Relaxed point defects in Bi2Ti4O11 (C2/m)

Each is one defect in a periodic cell, named by the atoms that it adds and removes. Nearby atoms may have rearranged, and its site needn't be the most stable one. Unless it was free, the lattice is the bulk crystal's, which may come from another functional.

Ru in place of one Ti atom (Bi10O55RuTi19, charge -2), loosely relaxed in r2SCAN:
85
Lattice="-6.9028 0 7.4618 -7.821 0 -7.4557 -7.3619 -9.4413 0.003" pbc="T T T"
O -12.444 -5.622 -7.069
Ti -6.937 -0.003 -5.772
O -13.86 -7.533 -5.689
O -11.058 -3.837 -4.994
O -8.44 -3.821 -4.839
O -8.262 -0.002 -4.658
O -5.466 0 -4.289
O -12.97 -5.664 -4.217
Ti -12.766 -7.553 -3.999
Ti -12.815 -3.764 -3.965
Ti -9.727 -7.569 -3.544
Ti -9.753 -3.799 -3.454
Ru -17.072 -9.44 -3.293
O -17.06 -7.467 -3.269
O -9.695 -1.974 -3.271
O -9.627 -5.708 -3.192
O -14.163 -7.639 -2.706
O -14.134 -3.725 -2.65
O -6.802 -1.804 -2.712
O -11.517 -7.576 -2.472
O -11.522 -3.832 -2.452
O -4.154 -1.869 -2.475
O -11.539 -0.001 -2.36
Ti -15.679 -7.578 -1.757
O -8.66 -7.574 -1.794
O -16.008 -5.635 -1.796
O -8.645 -3.808 -1.798
Ti -8.314 -1.865 -1.756
Ti -8.269 -5.697 -1.611
Ti -15.628 -3.743 -1.609
O -8.69 -0.001 -1.428
Bi -4.737 -0.001 -1.095
Bi -19.568 -7.564 -0.995
Bi -12.124 -5.656 -1.043
Bi -4.765 -3.79 -1.044
Bi -12.202 -1.882 -1.001
O -17.502 -7.512 -0.405
O -10.08 -5.681 -0.372
O -10.138 -1.928 -0.408
O -2.718 -0.001 -0.333
O -7.383 -9.44 0.019
O -14.731 -7.485 -0.036
O -7.338 -5.674 -0.013
O -14.704 -3.765 -0.007
O -7.361 -1.955 -0.042
O -11.979 -7.57 0.398
O -11.983 -3.823 0.39
O -4.616 -1.876 0.396
O -11.979 -0.002 0.352
Bi -9.864 0.001 0.808
Bi -17.284 -5.629 1.041
Bi -9.923 -3.808 1.046
Bi -9.971 -7.578 1.189
Bi -2.606 -1.857 1.178
Ti -13.831 -7.561 1.529
Ti -6.465 -1.883 1.527
Ti -6.484 -5.657 1.639
Ti -13.841 -3.788 1.641
O -13.422 -5.684 1.802
O -6.061 -3.761 1.799
O -13.399 -1.911 1.768
O -6.037 -0.001 1.784
O -17.929 -7.47 2.46
O -10.602 -5.609 2.462
O -10.566 -1.965 2.455
O -3.154 -0.005 2.499
O -15.296 -7.598 2.637
O -7.99 -5.624 2.614
O -7.936 -1.843 2.63
O -12.38 -7.561 3.207
O -12.505 -3.778 3.239
O -5.023 -1.882 3.202
Ti -12.358 -5.684 3.496
Ti -12.305 -1.894 3.461
Ti -4.987 -0.003 3.527
Ti -9.265 -1.868 3.915
Ti -9.295 -5.64 4.009
O -9.165 -3.735 4.262
O -9.204 0 4.277
O -13.678 -5.717 4.806
O -6.308 0 4.811
O -11.064 -5.609 5.006
O -8.2 -1.868 5.662
Ti -15.18 -9.44 5.895
O -9.623 -3.76 7.082

Ru in place of one Ti atom (Bi10O55RuTi19, atomic moments summing to 1.9 μB), loosely relaxed in r2SCAN:
85
Lattice="-6.9028 0 7.4618 -7.821 0 -7.4557 -7.3619 -9.4413 0.003" pbc="T T T"
O -12.45 -5.664 -7.088
Ti -6.906 -0.004 -5.844
O -13.882 -7.552 -5.675
O -11.051 -3.813 -4.998
O -8.43 -3.798 -4.825
O -8.338 -0.001 -4.706
O -12.937 -5.67 -4.251
O -5.522 0 -4.275
Ti -12.796 -7.558 -3.968
Ti -12.797 -3.79 -3.969
Ti -9.751 -7.555 -3.501
Ti -9.749 -3.789 -3.488
Ru -9.729 0 -3.44
O -17.042 -7.486 -3.225
O -9.624 -5.692 -3.196
O -9.692 -1.956 -3.227
O -14.147 -7.569 -2.665
O -6.788 -1.872 -2.673
O -14.121 -3.773 -2.647
O -11.509 -7.565 -2.468
O -11.511 -3.818 -2.459
O -4.149 -1.883 -2.471
O -11.465 -0.002 -2.448
O -8.654 -7.564 -1.79
O -16.031 -5.651 -1.776
O -8.666 -3.788 -1.782
O -8.672 0.001 -1.716
Ti -15.616 -7.531 -1.617
Ti -8.253 -5.681 -1.626
Ti -15.614 -3.756 -1.622
Ti -8.251 -1.906 -1.619
Bi -12.13 -9.435 -1.053
Bi -19.5 -7.517 -1.059
Bi -12.13 -1.922 -1.06
Bi -12.126 -5.674 -1.045
Bi -4.77 -3.77 -1.046
O -17.459 -7.55 -0.374
O -10.086 -5.674 -0.366
O -10.093 -1.89 -0.377
O -2.728 0 -0.372
O -14.714 -7.543 -0.008
O -7.352 -5.671 -0.008
O -14.715 -3.772 -0.004
O -7.345 -1.9 -0.015
O -0.065 -0.001 0.047
O -11.997 -7.565 0.382
O -11.992 -3.783 0.368
O -4.632 -1.878 0.379
O -12.027 0 0.37
Bi -9.971 -0.001 1.027
Bi -9.964 -7.561 1.088
Bi -17.303 -5.632 1.059
Bi -9.944 -3.799 1.058
Bi -2.595 -1.867 1.083
Ti -13.827 -7.551 1.625
Ti -6.479 -5.668 1.624
Ti -13.838 -3.777 1.627
Ti -6.463 -1.895 1.623
O -13.419 -5.669 1.785
O -6.055 -3.776 1.782
O -13.422 -1.893 1.784
O -6.048 -0.002 1.807
O -3.206 -0.005 2.433
O -17.944 -7.539 2.469
O -10.594 -5.63 2.459
O -10.582 -1.904 2.466
O -15.323 -7.568 2.638
O -7.976 -5.64 2.63
O -7.962 -1.879 2.632
O -12.441 -7.553 3.206
O -12.476 -3.773 3.206
O -5.083 -1.891 3.207
Ti -12.342 -5.66 3.489
Ti -12.336 -1.89 3.489
Ti -4.981 -0.003 3.495
Ti -9.293 -5.65 3.973
Ti -9.291 -1.883 3.958
O -9.164 -3.754 4.26
O -9.154 -0.002 4.267
O -13.666 -5.675 4.807
O -6.244 -0.001 4.87
O -11.055 -5.628 4.998
O -8.194 -1.878 5.668
Ti -15.157 -9.44 5.849
O -9.63 -3.766 7.09

Ru in place of one Ti atom (Bi10O55RuTi19, charge +2, atomic moments summing to 1.9 μB), loosely relaxed in r2SCAN:
85
Lattice="-6.9028 0 7.4618 -7.821 0 -7.4557 -7.3619 -9.4413 0.003" pbc="T T T"
O -12.459 -5.681 -7.092
Ti -6.758 -0.003 -5.968
O -13.912 -7.562 -5.651
O -11.048 -3.821 -4.999
O -8.433 -3.792 -4.833
O -8.365 -0.001 -4.663
O -5.536 -0.001 -4.277
O -12.944 -5.674 -4.235
Ti -12.802 -3.796 -3.981
Ti -12.824 -7.562 -3.946
Ru -17.055 -9.439 -3.477
Ti -9.763 -7.557 -3.494
Ti -9.741 -3.811 -3.522
O -17.009 -7.541 -3.226
O -9.614 -5.678 -3.208
O -9.643 -1.907 -3.237
O -14.159 -7.61 -2.64
O -14.1 -3.754 -2.628
O -6.795 -1.834 -2.641
O -11.517 -7.548 -2.461
O -11.49 -3.79 -2.469
O -4.155 -1.901 -2.466
O -11.435 -0.008 -2.492
O -8.672 -7.56 -1.769
O -16.021 -5.656 -1.792
O -8.656 -3.786 -1.799
O -8.732 0 -1.839
Ti -15.623 -7.485 -1.574
Ti -8.236 -5.687 -1.628
Ti -15.599 -3.754 -1.625
Ti -8.26 -1.956 -1.578
Bi -19.47 -7.444 -1.117
Bi -4.787 -3.739 -1.05
Bi -12.112 -1.995 -1.126
Bi -12.154 -9.436 -1.026
Bi -12.149 -5.695 -1.048
O -17.44 -7.575 -0.393
O -10.095 -5.669 -0.372
O -10.081 -1.867 -0.395
O -2.742 0 -0.363
O -14.716 -7.579 0.007
O -7.368 -5.674 0
O -14.729 -3.77 0
O -7.358 -1.865 0.006
O -0.103 -0.003 0.091
O -11.993 -7.55 0.377
O -12 -3.763 0.366
O -4.635 -1.893 0.376
O -12.046 -0.002 0.372
Bi -9.931 -7.503 0.999
Bi -2.573 -1.925 0.994
Bi -17.352 -9.439 1.07
Bi -17.318 -5.663 1.072
Bi -9.958 -3.769 1.067
Ti -6.473 -5.672 1.614
Ti -13.832 -3.773 1.614
Ti -6.464 -1.89 1.648
Ti -13.826 -7.557 1.652
O -13.42 -5.668 1.789
O -6.06 -3.777 1.79
O -13.452 -1.883 1.806
O -6.026 -0.002 1.812
O -10.519 -9.439 2.528
O -17.956 -7.548 2.478
O -10.589 -5.627 2.463
O -10.594 -1.89 2.474
O -7.974 -5.659 2.63
O -7.967 -1.867 2.648
O -15.33 -7.577 2.65
O -12.448 -7.556 3.216
O -12.485 -3.769 3.219
O -5.082 -1.887 3.214
Ti -12.346 -5.653 3.475
Ti -12.365 -1.886 3.513
Ti -5.004 -0.004 3.517
Ti -9.285 -5.623 3.94
Ti -9.304 -1.878 3.965
O -9.155 -3.767 4.249
O -9.156 -0.001 4.284
O -13.642 -5.69 4.83
O -6.238 -0.001 4.913
O -11.033 -5.654 4.989
O -8.213 -1.882 5.688
Ti -7.812 0 5.849
O -9.637 -3.765 7.089

Ru in place of one Ti atom (Bi10O55RuTi19, charge +4), loosely relaxed in r2SCAN:
85
Lattice="-6.9028 0 7.4618 -7.821 0 -7.4557 -7.3619 -9.4413 0.003" pbc="T T T"
O -12.477 -5.672 -7.094
Ti -14.052 -9.438 -5.995
O -13.907 -7.564 -5.653
O -11.062 -3.832 -5.016
O -8.457 -3.629 -4.811
O -8.371 -0.009 -4.636
O -12.872 -9.435 -4.291
O -12.954 -5.671 -4.217
Ti -12.805 -3.797 -3.989
Ti -12.823 -7.559 -3.944
Ru -17.075 -9.437 -3.518
Ti -9.757 -7.582 -3.498
Ti -9.748 -3.867 -3.515
O -17.051 -7.64 -3.258
O -9.587 -5.669 -3.257
O -9.696 -1.794 -3.234
O -14.182 -7.647 -2.654
O -6.819 -1.778 -2.654
O -14.065 -3.73 -2.593
O -18.819 -9.429 -2.5
O -11.524 -7.529 -2.466
O -11.46 -3.736 -2.482
O -4.165 -1.902 -2.467
O -16.094 -9.433 -1.849
O -8.684 -7.549 -1.771
O -16.02 -5.671 -1.839
O -8.651 -3.764 -1.844
Ti -8.219 -5.681 -1.617
Ti -15.584 -3.756 -1.614
Ti -15.607 -7.496 -1.537
Ti -8.245 -1.933 -1.545
Bi -12.145 -9.431 -1.053
Bi -12.187 -5.685 -1.079
Bi -4.812 -3.73 -1.074
Bi -12.142 -2.004 -1.122
O -17.447 -7.571 -0.423
O -10.106 -5.655 -0.404
O -10.087 -1.86 -0.422
O -2.752 -0.002 -0.337
O -14.721 -7.555 0.019
O -7.4 -5.645 0.023
O -14.754 -3.796 0.019
O -7.365 -1.876 0.019
O -0.105 0 0.109
O -19.399 -9.436 0.359
O -12.024 -7.49 0.361
O -12.02 -3.763 0.368
O -4.668 -1.93 0.364
Bi -9.967 -7.388 0.992
Bi -2.612 -2.011 0.98
Bi -17.339 -9.43 1.056
Bi -17.335 -5.699 1.081
Bi -9.969 -3.704 1.075
Ti -6.487 -5.676 1.629
Ti -13.852 -3.754 1.632
Ti -13.813 -7.561 1.665
Ti -6.453 -1.873 1.661
O -13.363 -9.439 1.802
O -6.112 -3.778 1.841
O -13.439 -1.87 1.801
O -13.484 -5.653 1.851
O -10.607 -5.596 2.443
O -17.949 -7.536 2.464
O -10.59 -1.893 2.464
O -3.111 -0.025 2.544
O -7.995 -5.784 2.649
O -15.322 -7.631 2.662
O -7.962 -1.808 2.661
O -12.403 -7.563 3.187
O -12.503 -3.761 3.247
O -5.048 -1.872 3.2
Ti -12.351 -5.639 3.469
Ti -12.364 -1.873 3.517
Ti -12.433 -9.439 3.58
Ti -9.292 -5.554 3.942
Ti -9.298 -1.848 3.959
O -9.141 -3.762 4.212
O -16.572 -9.438 4.322
O -13.653 -9.433 4.918
O -13.604 -5.72 4.87
O -11 -5.704 4.975
O -8.213 -1.887 5.682
Ti -15.226 -9.437 5.924
Bi -11.691 -7.432 6.329
O -9.641 -3.768 7.064

Ru in place of one Ti atom (Bi10O55RuTi19, charge -1, atomic moments summing to 1 μB), loosely relaxed in r2SCAN:
85
Lattice="-6.9028 0 7.4618 -7.821 0 -7.4557 -7.3619 -9.4413 0.003" pbc="T T T"
O -12.44 -5.647 -7.083
Ti -6.941 -0.003 -5.809
O -13.876 -7.539 -5.674
O -11.05 -3.816 -4.998
O -8.432 -3.83 -4.835
O -8.323 -0.004 -4.71
O -5.519 -0.001 -4.274
O -12.937 -5.666 -4.244
Ti -12.794 -7.555 -3.985
Ti -12.805 -3.781 -3.971
Ti -9.747 -7.556 -3.509
Ti -9.749 -3.78 -3.468
Ru -9.722 0.001 -3.381
O -9.676 -1.976 -3.252
O -17.029 -7.465 -3.247
O -9.628 -5.703 -3.188
O -14.153 -7.577 -2.683
O -14.13 -3.758 -2.656
O -6.796 -1.867 -2.691
O -11.514 -7.57 -2.471
O -11.52 -3.827 -2.459
O -4.152 -1.877 -2.475
O -11.488 0.001 -2.424
O -8.659 -7.571 -1.788
O -16.027 -5.633 -1.766
O -8.665 -3.81 -1.77
O -16.022 -9.44 -1.653
Ti -15.636 -7.532 -1.661
Ti -8.276 -1.905 -1.666
Ti -8.258 -5.694 -1.619
Ti -15.617 -3.746 -1.617
Bi -12.119 -9.44 -1.053
Bi -19.522 -7.538 -1.028
Bi -12.128 -5.662 -1.036
Bi -4.771 -3.778 -1.037
Bi -12.157 -1.903 -1.034
O -17.47 -7.545 -0.387
O -10.084 -5.686 -0.358
O -10.106 -1.892 -0.39
O -2.724 0 -0.35
O -14.717 -7.511 -0.027
O -7.338 -5.681 -0.015
O -14.704 -3.76 -0.009
O -7.352 -1.93 -0.035
O -0.045 -0.001 0.029
O -11.984 -7.573 0.389
O -11.98 -3.797 0.375
O -4.622 -1.875 0.386
O -12.007 -0.002 0.357
Bi -17.308 -9.437 0.987
Bi -17.287 -5.621 1.045
Bi -9.929 -3.811 1.046
Bi -9.959 -7.57 1.129
Bi -2.595 -1.859 1.121
Ti -13.832 -7.554 1.594
Ti -6.483 -5.663 1.63
Ti -13.841 -3.783 1.631
Ti -6.468 -1.892 1.589
O -13.412 -5.678 1.784
O -6.05 -3.768 1.78
O -13.414 -1.905 1.782
O -6.05 -0.002 1.797
O -17.94 -7.533 2.463
O -10.594 -5.63 2.462
O -10.578 -1.908 2.458
O -3.191 -0.007 2.476
O -15.318 -7.576 2.632
O -7.98 -5.611 2.619
O -7.958 -1.867 2.624
O -12.426 -7.558 3.203
O -12.475 -3.778 3.214
O -5.069 -1.887 3.202
Ti -12.349 -5.669 3.49
Ti -12.333 -1.894 3.474
Ti -4.986 -0.004 3.504
Ti -9.285 -1.882 3.949
Ti -9.294 -5.659 3.994
O -9.166 -3.74 4.267
O -9.172 -0.001 4.271
O -13.675 -5.689 4.8
O -6.271 0 4.845
O -11.063 -5.618 5
O -8.197 -1.872 5.667
Ti -15.163 -9.44 5.865
O -9.626 -3.756 7.095

Ru in place of one Ti atom (Bi10O55RuTi19, charge +1, atomic moments summing to 2.8 μB), loosely relaxed in r2SCAN:
85
Lattice="-6.9028 0 7.4618 -7.821 0 -7.4557 -7.3619 -9.4413 0.003" pbc="T T T"
O -12.456 -5.668 -7.09
Ti -6.902 -0.003 -5.846
O -13.883 -7.554 -5.668
O -11.047 -3.801 -4.999
O -8.43 -3.78 -4.822
O -8.354 0 -4.711
O -5.519 0 -4.268
O -12.932 -5.665 -4.248
Ti -12.802 -7.557 -3.96
Ti -12.796 -3.789 -3.968
Ti -9.752 -7.558 -3.496
Ti -9.752 -3.806 -3.506
Ru -9.766 0 -3.466
O -17.029 -7.548 -3.235
O -9.622 -5.672 -3.208
O -9.668 -1.898 -3.242
O -6.772 -1.878 -2.651
O -14.133 -7.567 -2.648
O -14.114 -3.771 -2.637
O -11.504 -7.555 -2.466
O -11.5 -3.79 -2.467
O -4.141 -1.893 -2.468
O -11.476 -0.001 -2.452
O -8.663 -7.555 -1.785
O -16.029 -5.67 -1.795
O -8.671 -3.772 -1.799
O -8.674 -0.001 -1.804
Ti -15.604 -7.528 -1.595
Ti -8.246 -5.671 -1.626
Ti -15.605 -3.769 -1.621
Ti -8.241 -1.914 -1.598
Bi -12.139 -5.672 -1.052
Bi -4.777 -3.766 -1.053
Bi -12.136 -1.931 -1.051
Bi -12.135 -9.436 -1.045
Bi -19.496 -7.506 -1.046
O -17.449 -7.564 -0.378
O -10.089 -5.668 -0.375
O -10.089 -1.876 -0.38
O -2.731 0.001 -0.376
O -14.715 -7.571 0
O -7.362 -5.663 -0.003
O -14.723 -3.78 0.002
O -7.351 -1.874 -0.004
O -0.065 -0.001 0.049
O -11.994 -7.554 0.375
O -11.994 -3.775 0.369
O -4.632 -1.891 0.374
O -12.037 -0.002 0.376
Bi -9.942 -7.517 1.026
Bi -2.579 -1.916 1.021
Bi -17.349 -9.439 1.057
Bi -17.316 -5.671 1.058
Bi -9.949 -3.764 1.059
Ti -13.822 -7.551 1.641
Ti -6.473 -5.67 1.624
Ti -13.833 -3.776 1.628
Ti -6.459 -1.896 1.638
O -13.419 -5.668 1.789
O -6.059 -3.777 1.786
O -13.423 -1.891 1.793
O -6.043 -0.002 1.809
O -17.945 -7.529 2.473
O -10.586 -5.643 2.461
O -10.581 -1.91 2.47
O -3.188 0.001 2.481
O -15.324 -7.559 2.645
O -7.973 -5.668 2.636
O -7.962 -1.884 2.641
O -12.453 -7.555 3.209
O -12.47 -3.777 3.209
O -5.09 -1.887 3.207
Ti -12.337 -5.659 3.49
Ti -12.341 -1.89 3.501
Ti -5.013 -0.003 3.506
Ti -9.292 -5.632 3.956
Ti -9.291 -1.88 3.964
O -9.161 -3.773 4.251
O -9.158 -0.002 4.263
O -13.658 -5.672 4.819
O -6.258 -0.001 4.876
O -11.041 -5.656 4.991
O -8.202 -1.887 5.674
Ti -7.809 0.001 5.858
O -9.63 -3.769 7.084

Ru in place of one Ti atom (Bi10O55RuTi19, charge +3, atomic moments summing to 0.9 μB), loosely relaxed in r2SCAN:
85
Lattice="-6.9028 0 7.4618 -7.821 0 -7.4557 -7.3619 -9.4413 0.003" pbc="T T T"
O -12.474 -5.69 -7.091
Ti -6.682 -0.001 -6.017
O -13.923 -7.572 -5.648
O -11.053 -3.834 -4.999
O -8.438 -3.7 -4.806
O -8.396 -0.003 -4.644
O -5.533 -0.001 -4.29
O -12.947 -5.679 -4.23
Ti -12.804 -3.802 -3.981
Ti -12.825 -7.566 -3.944
Ti -9.762 -7.574 -3.495
Ti -9.748 -3.848 -3.52
Ru -9.676 0 -3.484
O -17.034 -7.601 -3.228
O -9.606 -5.675 -3.232
O -9.673 -1.844 -3.23
O -6.811 -1.815 -2.652
O -14.172 -7.627 -2.649
O -14.082 -3.75 -2.606
O -18.772 -9.44 -2.511
O -11.521 -7.543 -2.461
O -11.477 -3.761 -2.471
O -4.161 -1.903 -2.466
O -8.672 -7.559 -1.774
O -16.024 -5.663 -1.812
O -8.655 -3.78 -1.819
O -8.714 -0.001 -1.837
Ti -8.23 -5.688 -1.621
Ti -15.594 -3.756 -1.618
Ti -8.246 -1.96 -1.551
Ti -15.609 -7.483 -1.548
Bi -4.794 -3.726 -1.05
Bi -12.114 -2.021 -1.133
Bi -12.153 -9.434 -1.023
Bi -12.157 -5.711 -1.048
O -17.437 -7.575 -0.411
O -10.099 -5.663 -0.385
O -10.075 -1.87 -0.412
O -2.744 -0.002 -0.359
O -14.705 -7.568 0.013
O -7.389 -5.663 0.018
O -14.749 -3.781 0.016
O -7.344 -1.878 0.012
O -0.092 0 0.091
O -11.998 -7.533 0.376
O -12.018 -3.755 0.368
O -4.638 -1.912 0.375
O -12.023 -0.001 0.362
Bi -9.933 -7.49 0.987
Bi -2.572 -1.933 0.987
Bi -17.321 -9.438 1.062
Bi -17.33 -5.671 1.073
Bi -9.97 -3.764 1.065
Ti -6.481 -5.679 1.623
Ti -13.842 -3.763 1.622
Ti -13.819 -7.558 1.668
Ti -6.456 -1.889 1.665
O -13.452 -5.657 1.813
O -6.086 -3.787 1.814
O -13.461 -1.87 1.806
O -6.012 -0.003 1.807
O -17.955 -7.557 2.474
O -10.597 -5.614 2.459
O -10.593 -1.884 2.469
O -3.137 0 2.511
O -7.969 -1.849 2.649
O -15.331 -7.597 2.65
O -7.982 -5.741 2.656
O -12.439 -7.555 3.207
O -12.491 -3.764 3.223
O -5.072 -1.888 3.208
Ti -12.35 -5.646 3.473
Ti -12.366 -1.881 3.516
Ti -5.001 -0.003 3.515
Ti -9.297 -5.588 3.94
Ti -9.305 -1.864 3.963
O -9.153 -3.769 4.229
O -9.166 -0.002 4.291
O -13.623 -5.697 4.853
O -6.233 0 4.905
O -11.022 -5.686 4.986
O -8.212 -1.886 5.683
Ti -7.8 -0.002 5.86
Bi -11.655 -7.424 6.326
O -9.64 -3.77 7.08
